Relaxed surfaces of BeGeAg2Se4 (I-42m)

Miller indices refer to the conventional cell with roughly a = 5.5 Å, c = 12.1 Å. A slab's termination, or an adsorbate's site, needn't be the most stable one. Unless it was free, the lattice is the bulk crystal's, which may come from another functional.

A (102) slab (12 Ag, 6 Be, 6 Ge and 24 Se atoms), relaxed in r2SCAN+rVV10 with the first 16 atoms held:
48
Lattice="5.3475 0 0 0 16.6002 0 0 0 25.0064" pbc="T T F"
Se 1.282 0.212 11.29
Se 1.392 8.44 11.374
Ag 2.674 2.427 11.481
Be 2.674 6.577 11.481
Ag 2.674 10.728 11.481
Ge 2.674 14.878 11.481
Se 1.392 4.715 11.587
Se 1.282 12.943 11.672
Se 3.955 6.789 13.335
Se 4.066 15.018 13.419
Ag 0 0.705 13.526
Ge 0 4.855 13.526
Ag 0 9.005 13.526
Be 0 13.155 13.526
Se 4.066 11.292 13.632
Se 3.955 2.921 13.717
Se 1.571 3.763 6.881
Se 1.586 11.947 6.866
Se 1.133 8.397 7.416
Se 1.133 16.572 7.538
Ag 2.193 6.066 7.841
Ag 2.327 14.137 7.834
Be 2.317 10.258 7.865
Ge 2.314 1.913 7.992
Ag 0.311 4.252 9.181
Ag 0.477 12.38 9.168
Se 4.015 10.378 9.281
Se 4.183 1.988 9.378
Ge 5.291 8.369 9.456
Be 5.312 16.555 9.482
Se 4.13 14.689 9.594
Se 4.006 6.349 9.652
Se 1.456 5.043 15.412
Se 1.332 13.383 15.354
Be 2.639 3.178 15.524
Se 1.509 1.144 15.629
Ge 2.618 11.363 15.551
Se 1.341 9.354 15.726
Ag 3.151 7.352 15.839
Ag 2.985 15.481 15.825
Ge 4.988 1.219 17.014
Be 4.991 9.475 17.141
Ag 5.001 5.595 17.173
Ag 4.867 13.667 17.165
Se 3.807 3.16 17.468
Se 3.807 11.336 17.591
Se 4.26 7.785 18.14
Se 4.245 15.97 18.125

A (103) slab (8 Ag, 4 Be, 4 Ge and 16 Se atoms), relaxed in r2SCAN+rVV10 with the first 12 atoms held:
32
Lattice="5.3475 0 0 -2.6737 10.2292 0 0 0 27.0438" pbc="T T F"
Ag 2.674 9.848 11.548
Se 4.066 1.839 12.109
Be 0 3.685 12.377
Se -1.282 5.532 12.645
Ag 0 7.752 13.207
Se -1.392 9.885 13.837
Ge 2.674 1.589 14.036
Se 1.282 3.522 14.236
Ag 2.674 5.655 14.866
Se 1.392 7.875 15.428
Be 2.674 9.721 15.696
Se 4.066 1.339 15.964
Se 4.286 1.911 7.25
Se 1.138 8.311 7.253
Ge 2.278 10.106 8.053
Ag -0.347 3.87 8.686
Se -1.487 6.194 8.667
Be -0.046 7.853 9.096
Se -1.185 9.902 9.418
Ag 3.034 1.861 9.601
Se 1.396 3.82 10.553
Ge 2.697 5.834 10.697
Se 1.258 7.725 10.944
Ag 0.295 3.491 16.828
Se 3.856 5.596 17.178
Ge -0.177 7.627 17.269
Se -1.241 9.777 17.455
Ag 2.779 2.308 17.812
Be 2.098 5.485 18.58
Ag 2.438 8.905 18.992
Se 1.362 3.644 19.252
Se 0.826 7.124 19.389

A (114) slab (10 Ag, 5 Be, 5 Ge and 20 Se atoms), relaxed in r2SCAN+rVV10 with the first 16 atoms held:
40
Lattice="7.5625 0 0 3.7812 9.8736 0 0 0 25.3397" pbc="T T F"
Se 7.562 6.461 10.619
Se 3.781 6.341 10.72
Be 3.781 4.081 10.847
Ge 7.562 4.081 10.847
Ag 5.672 7.57 12.062
Ag 9.453 7.57 12.062
Se 1.812 0.313 12.239
Se 5.75 0.313 12.239
Se 3.781 3.565 13.05
Se 7.562 3.445 13.151
Ge 3.781 1.185 13.278
Be 7.562 1.185 13.278
Ag 1.891 4.674 14.493
Ag 5.672 4.674 14.493
Se 5.75 7.29 14.67
Se 9.375 7.29 14.67
Se 5.668 6.739 7.063
Se 9.457 6.739 7.063
Ag 2.05 4.475 7.943
Ag 5.513 4.475 7.943
Se 7.562 9.439 7.876
Be 7.562 7.281 8.267
Ge 3.781 7.314 8.462
Se 3.781 9.642 8.659
Ag 2.333 0.125 9.772
Ag 5.229 0.125 9.772
Se 1.969 3.027 9.899
Se 5.594 3.027 9.899
Se 7.562 0.703 15.44
Se 3.781 0.54 15.551
Ge 3.781 8.185 15.712
Be 7.562 8.106 15.773
Ag 1.959 2.207 16.333
Ag 5.604 2.207 16.333
Se 1.925 4.514 17.259
Se 5.637 4.514 17.259
Be 3.781 5.559 17.522
Se 7.562 7.935 17.906
Se 3.781 7.681 17.98
Ge 7.562 5.594 18.562
